Relaxed structures: Cmcm ScGe(010) on P42/mnm RuO2(110)

5 cells of ScGe(010) on 4 of RuO2(110), with [201] along [1-12]; the film is strained by +4.9% and −0.5% in the plane and −0.5% along its normal. The learned potential PET-MAD placed the film on the substrate, for up to three pairs of terminations. DFT then relaxed up to 6 Å on each side of the interface, with the rest of the substrate held and the rest of the film rigid, and the same atoms of each slab alone.

The interface (30 Ge, 64 O, 32 Ru and 30 Sc atoms), relaxed in r2SCAN+rVV10:
156
Lattice="6.2205 6.3195 0 -6.2205 6.3195 0 0 0 40.32" pbc="T T F"
O -0.004 0.005 7.14
O -3.115 6.324 7.14
O -0.004 6.324 7.14
O 3.106 6.324 7.14
Ru -4.668 6.321 8.232
Ru -1.557 6.321 8.232
Ru 1.553 6.32 8.232
Ru 4.663 6.321 8.232
O -1.554 1.961 8.264
O 1.556 1.961 8.264
O -1.553 4.363 8.263
O 1.558 4.363 8.263
O -1.554 8.28 8.264
O 1.556 8.28 8.264
O -1.553 10.682 8.263
O 1.558 10.682 8.263
Ru -3.108 3.162 8.408
Ru 0.002 3.162 8.408
Ru 3.112 3.162 8.408
Ru 0.002 9.482 8.408
O 0.002 0.001 9.522
O -3.109 6.321 9.522
O 0.002 6.321 9.522
O 3.112 6.321 9.522
O -0.001 3.159 10.277
O 3.109 3.159 10.277
O -0.001 9.479 10.277
O 3.109 9.479 10.277
Ru 0.001 0.002 11.462
Ru -1.555 3.16 11.492
Ru 1.555 3.16 11.492
O -4.664 5.1 11.478
O -1.553 5.1 11.478
O 1.557 5.1 11.478
O 4.667 5.1 11.478
Ru -3.109 6.322 11.462
Ru 0.001 6.322 11.462
Ru 3.112 6.322 11.462
O -4.664 7.54 11.476
O -1.554 7.54 11.476
O 1.556 7.54 11.476
O 4.667 7.54 11.476
Ru -1.555 9.48 11.492
Ru 1.555 9.48 11.492
O -3.11 3.16 12.711
O 0 3.16 12.711
O 3.11 3.16 12.711
O 0 9.479 12.711
O 0 0 13.412
O -3.11 6.319 13.412
O 0 6.319 13.412
O 3.11 6.319 13.412
O -1.559 1.955 14.639
Ru -3.109 3.182 14.612
Ru 0.007 3.176 14.605
Ru 3.121 3.174 14.603
O -1.544 4.394 14.608
O 1.562 4.402 14.619
Ru -4.668 6.319 14.644
Ru 0.003 9.497 14.609
O -1.553 10.726 14.621
O 1.552 10.715 14.604
O 1.569 1.941 14.658
Ru -1.534 6.314 14.682
Ru 1.549 6.329 14.717
Ru 4.64 6.343 14.673
O -1.548 8.255 14.668
O 1.556 8.264 14.665
O -0.04 0.039 15.842
O -3.107 6.206 15.856
O 0.018 6.302 15.987
O 3.098 6.322 15.953
O -3.098 3.273 16.542
O 0.007 3.274 16.518
O 3.139 3.273 16.513
O 0.042 9.588 16.534
Ru 1.576 3.176 17.657
Ru -1.532 3.254 17.692
O -4.636 7.61 17.712
O 4.732 7.58 17.694
Ru -1.526 9.593 17.7
Ru 1.574 9.56 17.708
Ru -6.101 6.319 17.755
Ru -3.045 6.567 17.753
O -1.519 7.686 17.82
O 4.758 5.15 17.893
O 1.589 7.587 17.926
Ru 3.173 6.321 17.985
Ru -0.027 6.41 18.02
O 1.534 5.119 18.098
O -1.589 5.152 18.148
O -4.536 5.169 18.212
O 0.048 3.106 19.076
O 3.128 3.278 19.051
O 3.154 9.321 19.142
O -0.016 9.421 19.093
Sc -1.136 1.528 19.649
Sc -2.992 4.956 19.769
Sc 1.548 8.224 19.917
Sc 1.454 4.297 19.985
Sc -1.589 9.421 20.357
Ge 3.481 5.913 20.999
Ge -0.444 6.668 20.995
Ge -4.119 7.942 21.189
Ge 1.02 10.69 21.364
Ge -1.528 3.299 21.585
Ge 1.562 6.309 22.711
Ge -2.234 7.57 22.848
Ge 0.39 2.51 22.923
Ge -0.899 11.309 22.867
Ge -3.449 3.744 23.029
Sc 2.838 3.804 23.254
Sc 4.056 7.51 23.276
Sc 0.269 8.744 23.285
Sc -0.892 5.136 23.36
Sc -4.673 6.274 23.362
Sc 0.336 2.499 25.622
Sc -3.397 3.763 25.622
Sc 1.58 6.291 25.622
Sc -2.153 7.555 25.622
Sc -0.909 11.347 25.622
Ge 2.823 3.764 26.099
Ge -0.909 5.027 26.099
Ge -4.641 6.291 26.099
Ge 4.067 7.555 26.099
Ge 0.335 8.819 26.099
Ge -0.287 0.604 27.882
Ge 0.957 4.396 27.882
Ge -2.775 5.66 27.882
Ge 2.201 8.188 27.882
Ge -1.531 9.451 27.882
Sc -1.531 3.132 28.358
Sc 3.445 5.659 28.358
Sc -0.287 6.923 28.358
Sc -4.019 8.187 28.358
Sc 0.957 10.715 28.358
Sc -0.291 0.605 30.622
Sc 0.953 4.397 30.622
Sc -2.779 5.66 30.622
Sc 2.197 8.188 30.622
Sc -1.535 9.452 30.622
Ge -1.536 3.133 31.088
Ge 3.441 5.661 31.088
Ge -0.292 6.925 31.088
Ge -4.024 8.188 31.088
Ge 0.952 10.716 31.088
Ge 0.329 2.507 32.999
Ge -3.403 3.771 32.999
Ge 1.573 6.298 32.999
Ge -2.159 7.562 32.999
Ge -0.915 11.354 32.999
Sc 2.817 3.769 33.2
Sc -0.915 5.033 33.2
Sc -4.647 6.297 33.2
Sc 4.062 7.561 33.2
Sc 0.329 8.825 33.2

The strained slab of Cmcm ScGe(010) alone (30 Ge and 30 Sc atoms), relaxed in r2SCAN+rVV10:
60
Lattice="6.2205 6.3195 0 -6.2205 6.3195 0 0 0 25.6" pbc="T T F"
Sc -0.334 0.664 6.559
Sc 0.91 4.456 6.559
Sc -2.823 5.72 6.559
Sc 2.154 8.248 6.559
Sc -1.578 9.512 6.559
Ge -1.578 3.193 6.747
Ge 3.398 5.721 6.745
Ge -0.334 6.984 6.745
Ge -4.066 8.248 6.743
Ge 0.91 10.776 6.742
Ge 0.288 2.559 8.714
Ge -3.443 3.823 8.714
Ge 1.532 6.351 8.714
Ge -2.2 7.615 8.714
Ge -0.956 11.406 8.714
Sc 2.777 3.823 9.148
Sc -0.956 5.087 9.149
Sc -4.688 6.35 9.148
Sc 4.022 7.614 9.149
Sc 0.289 8.879 9.148
Sc 0.29 2.558 11.435
Sc -3.442 3.821 11.435
Sc 1.534 6.349 11.435
Sc -2.198 7.613 11.435
Sc -0.954 11.405 11.435
Ge 2.778 3.822 11.912
Ge -0.954 5.085 11.912
Ge -4.687 6.349 11.912
Ge 4.022 7.613 11.912
Ge 0.29 8.877 11.912
Ge -0.332 0.662 13.695
Ge 0.912 4.454 13.695
Ge -2.82 5.718 13.695
Ge 2.156 8.246 13.695
Ge -1.576 9.51 13.695
Sc -1.576 3.19 14.171
Sc 3.4 5.718 14.171
Sc -0.332 6.981 14.171
Sc -4.065 8.245 14.171
Sc 0.912 10.773 14.171
Sc -0.336 0.663 16.435
Sc 0.908 4.455 16.435
Sc -2.825 5.719 16.435
Sc 2.152 8.246 16.435
Sc -1.581 9.51 16.435
Ge -1.581 3.191 16.901
Ge 3.395 5.719 16.901
Ge -0.337 6.983 16.901
Ge -4.069 8.247 16.901
Ge 0.907 10.774 16.901
Ge 0.284 2.565 18.812
Ge -3.448 3.829 18.812
Ge 1.528 6.356 18.812
Ge -2.204 7.62 18.812
Ge -0.96 11.412 18.812
Sc 2.772 3.827 19.013
Sc -0.96 5.091 19.013
Sc -4.692 6.355 19.013
Sc 4.016 7.619 19.013
Sc 0.284 8.883 19.013
